Relaxed surfaces of In2MnAg3 (Pm)

Miller indices refer to the conventional cell with roughly a = 5.1 Å, b = 4.8 Å, c = 5.1 Å, beta = 120.0°. A slab's termination, or an adsorbate's site, needn't be the most stable one. Unless it was free, the lattice is the bulk crystal's, which may come from another functional.

A (010) slab (36 Ag, 24 In and 12 Mn atoms), relaxed in PBEsol with the first 24 atoms held:
72
Lattice="8.807 0 0 -0.0271 10.1837 0 0 0 26.3537" pbc="T T F"
Ag 4.321 0.807 11.981
Ag 1.48 0.882 11.981
In 7.221 0.925 11.981
Ag 5.868 3.433 11.981
Ag 8.721 3.366 11.981
In 2.814 3.454 11.981
Ag 4.308 5.899 11.981
Ag 1.466 5.973 11.981
In 7.207 6.017 11.981
In 2.8 8.546 11.981
Ag 5.854 8.525 11.981
Ag 8.707 8.458 11.981
Mn 2.977 0.009 14.372
Ag 1.453 2.528 14.372
In 4.469 2.501 14.372
Mn 7.369 2.59 14.372
In 0.061 5.079 14.372
Mn 2.963 5.101 14.372
Ag 5.857 5.065 14.372
Ag 1.439 7.619 14.372
In 4.455 7.592 14.372
Mn 7.355 7.682 14.372
In 0.047 10.171 14.372
Ag 5.844 10.157 14.372
In 7.321 0.821 6.951
In 2.911 3.357 6.967
In 7.308 5.913 6.951
In 2.897 8.449 6.967
Ag 1.506 0.82 7.21
Ag 4.39 0.782 7.212
Ag 8.784 3.335 7.222
Ag 5.902 3.368 7.224
Ag 1.492 5.912 7.21
Ag 4.376 5.874 7.212
Ag 8.771 8.427 7.222
Ag 5.888 8.46 7.224
Mn 2.961 5.06 9.53
Mn 2.948 10.152 9.53
In 0.058 0.002 9.574
Ag 1.485 2.533 9.584
In 4.449 2.508 9.577
Mn 7.369 2.581 9.554
In 0.044 5.094 9.574
Ag 5.889 5.086 9.585
Ag 1.472 7.625 9.584
In 4.435 7.599 9.577
Mn 7.355 7.672 9.554
Ag 5.875 10.178 9.585
Ag 4.333 0.832 16.774
Ag 1.459 0.856 16.781
In 7.261 0.896 16.801
In 2.851 3.424 16.798
Ag 5.847 3.409 16.778
Ag 8.73 3.392 16.766
Ag 1.445 5.948 16.781
Ag 4.319 5.924 16.774
In 7.247 5.988 16.801
In 2.837 8.516 16.798
Ag 5.833 8.501 16.778
Ag 8.716 8.484 16.766
Mn 2.928 0.048 19.101
Mn 7.324 2.647 19.093
Mn 2.914 5.14 19.101
Mn 7.311 7.739 19.093
Ag 5.842 0.029 19.165
Ag 1.424 2.573 19.168
Ag 5.828 5.121 19.165
Ag 1.411 7.664 19.168
In 0.003 0.045 19.399
In 4.394 2.569 19.398
In -0.011 5.137 19.399
In 4.381 7.661 19.398

A (10-1) slab (36 Ag, 24 In and 12 Mn atoms), relaxed in PBEsol with the first 24 atoms held:
72
Lattice="4.7815 0 0 0 20.3225 0 0 0 26.2217" pbc="T T F"
Ag 2.391 3.363 11.613
Ag 2.391 8.439 11.622
Ag 2.391 13.524 11.613
Ag 2.391 18.6 11.622
In 0 5.041 11.719
In 0 10.103 11.692
In 0 15.202 11.719
In 0 20.265 11.692
Ag 2.391 0.927 13.101
Mn 0 2.486 13.095
Ag 2.391 6.017 13.111
Mn 0 7.58 13.127
Ag 2.391 11.089 13.101
Mn 0 12.648 13.095
Ag 2.391 16.179 13.111
Mn 0 17.742 13.127
In 2.391 3.449 14.462
In 2.391 8.535 14.478
In 2.391 13.61 14.462
In 2.391 18.696 14.478
Ag 0 0.016 14.598
Ag 0 5.094 14.609
Ag 0 10.177 14.598
Ag 0 15.255 14.609
Ag 2.391 0.856 7.272
In 0 2.414 7.342
Ag 2.391 5.927 7.284
In 0 7.474 7.33
Ag 2.391 11.017 7.272
In 0 12.575 7.342
Ag 2.391 16.088 7.284
In 0 17.635 7.33
Ag 2.391 3.46 8.602
Ag 2.391 8.541 8.58
Ag 2.391 13.621 8.602
Ag 2.391 18.702 8.58
Mn 0 4.955 8.701
Mn 0 10.04 8.652
Mn 0 15.117 8.701
Mn 0 20.201 8.652
In 2.391 0.902 10.048
In 2.391 11.063 10.048
In 2.391 5.994 10.062
In 2.391 16.155 10.062
Ag 0 2.521 10.246
Ag 0 7.608 10.237
Ag 0 12.682 10.246
Ag 0 17.769 10.237
Ag 2.391 5.921 16.025
Ag 2.391 16.083 16.025
Ag 2.391 0.823 16.052
In 0 2.477 16.057
In 0 7.589 16.089
Ag 2.391 10.984 16.052
In 0 12.639 16.057
In 0 17.75 16.089
Mn 0 5.027 17.53
Mn 0 15.188 17.53
Ag 2.391 3.521 17.605
Mn 0 10.121 17.584
Ag 2.391 13.682 17.605
Mn 0 20.283 17.584
Ag 2.391 8.614 17.656
Ag 2.391 18.775 17.656
Ag 0 2.445 18.837
Ag 0 12.606 18.837
In 2.391 6.029 18.943
Ag 0 7.492 18.854
In 2.391 16.19 18.943
Ag 0 17.653 18.854
In 2.391 0.975 18.992
In 2.391 11.137 18.992

A (10-2) slab (24 Ag, 16 In and 8 Mn atoms), relaxed in PBEsol with the first 24 atoms held:
48
Lattice="4.7815 0 0 0 8.807 0 0 0 33.1915" pbc="T T F"
Ag 0 1.439 12.319
In 0 4.455 12.292
Mn 0 7.355 12.381
In 2.391 2.8 13.245
Ag 2.391 5.854 13.224
Ag 2.391 8.707 13.157
In 0 0.047 14.87
Mn 0 2.95 14.892
Ag 0 5.844 14.856
Ag 2.391 4.294 15.69
Ag 2.391 1.452 15.765
In 2.391 7.193 15.808
Ag 0 1.426 17.411
In 0 4.442 17.384
Mn 0 7.342 17.473
Ag 2.391 8.694 18.249
In 2.391 2.787 18.337
Ag 2.391 5.841 18.316
Ag 0 5.83 19.948
In 0 0.034 19.962
Mn 0 2.936 19.984
Ag 2.391 4.281 20.782
Ag 2.391 1.439 20.856
In 2.391 7.18 20.9
In 0 4.528 7.188
Ag 0 1.437 7.42
Mn 0 7.339 7.523
In 2.391 2.821 7.981
Ag 2.391 5.92 8
Ag 2.391 8.722 7.952
Mn 0 2.957 9.836
Ag 0 5.822 9.827
In 0 0.069 9.862
Ag 2.391 4.312 10.488
Ag 2.391 1.503 10.637
In 2.391 7.208 10.668
Ag 0 1.388 22.523
In 0 4.444 22.489
Mn 0 7.347 22.63
Ag 2.391 8.683 23.329
In 2.391 2.773 23.393
Ag 2.391 5.864 23.393
Mn 0 2.923 25.08
Ag 0 5.812 25.09
In 0 0.049 25.22
Ag 2.391 4.298 25.768
Ag 2.391 1.442 25.867
In 2.391 7.155 26.083

A (001) slab (36 Ag, 24 In and 12 Mn atoms), relaxed in PBEsol with the first 32 atoms held:
72
Lattice="4.7815 0 0 0 20.3695 0 0 0 27.5982" pbc="T T F"
In 2.391 0.71 11.59
In 0 2.62 11.592
In 2.391 5.791 11.603
In 0 7.698 11.621
In 2.391 10.895 11.59
In 0 12.805 11.592
In 2.391 15.976 11.603
In 0 17.883 11.621
Mn 0 0.016 13.092
Ag 2.391 3.366 13.099
Mn 0 5.087 13.119
Ag 2.391 8.468 13.098
Mn 0 10.201 13.092
Ag 2.391 13.55 13.099
Mn 0 15.272 13.119
Ag 2.391 18.653 13.098
Ag 2.391 0.782 14.455
Ag 0 2.54 14.507
Ag 2.391 5.87 14.468
Ag 0 7.622 14.511
Ag 2.391 10.966 14.455
Ag 0 12.725 14.507
Ag 2.391 16.055 14.468
Ag 0 17.807 14.511
In 0 0.063 15.995
In 2.391 3.234 16.006
In 0 5.141 16.024
In 2.391 8.338 15.993
In 0 10.248 15.995
In 2.391 13.418 16.006
In 0 15.326 16.024
In 2.391 18.522 15.993
In 2.391 8.407 7.271
In 0 10.127 7.329
In 2.391 18.592 7.271
In 0 20.312 7.329
Ag 2.391 0.94 8.615
Ag 2.391 11.125 8.615
Ag 2.391 5.989 8.718
Mn 0 7.532 8.716
Ag 2.391 16.174 8.718
Mn 0 17.717 8.716
Mn 0 2.451 8.783
Mn 0 12.636 8.783
Ag 2.391 3.412 9.849
Ag 2.391 13.597 9.849
Ag 0 5.046 9.992
Ag 0 15.231 9.992
Ag 2.391 8.473 10.117
Ag 2.391 18.658 10.117
Ag 0 10.144 10.178
Ag 0 20.329 10.178
Mn 0 7.622 17.435
Mn 0 17.807 17.435
Ag 2.391 5.936 17.493
Ag 2.391 16.121 17.493
Mn 0 2.448 17.631
Mn 0 12.633 17.631
Ag 2.391 0.863 17.682
Ag 2.391 11.047 17.682
Ag 0 10.04 18.82
Ag 0 20.224 18.82
Ag 2.391 3.385 18.862
Ag 0 4.952 18.877
Ag 2.391 8.452 18.879
Ag 2.391 13.57 18.862
Ag 0 15.137 18.877
Ag 2.391 18.637 18.879
In 0 7.551 20.255
In 0 17.736 20.255
In 2.391 5.771 20.418
In 2.391 15.956 20.418
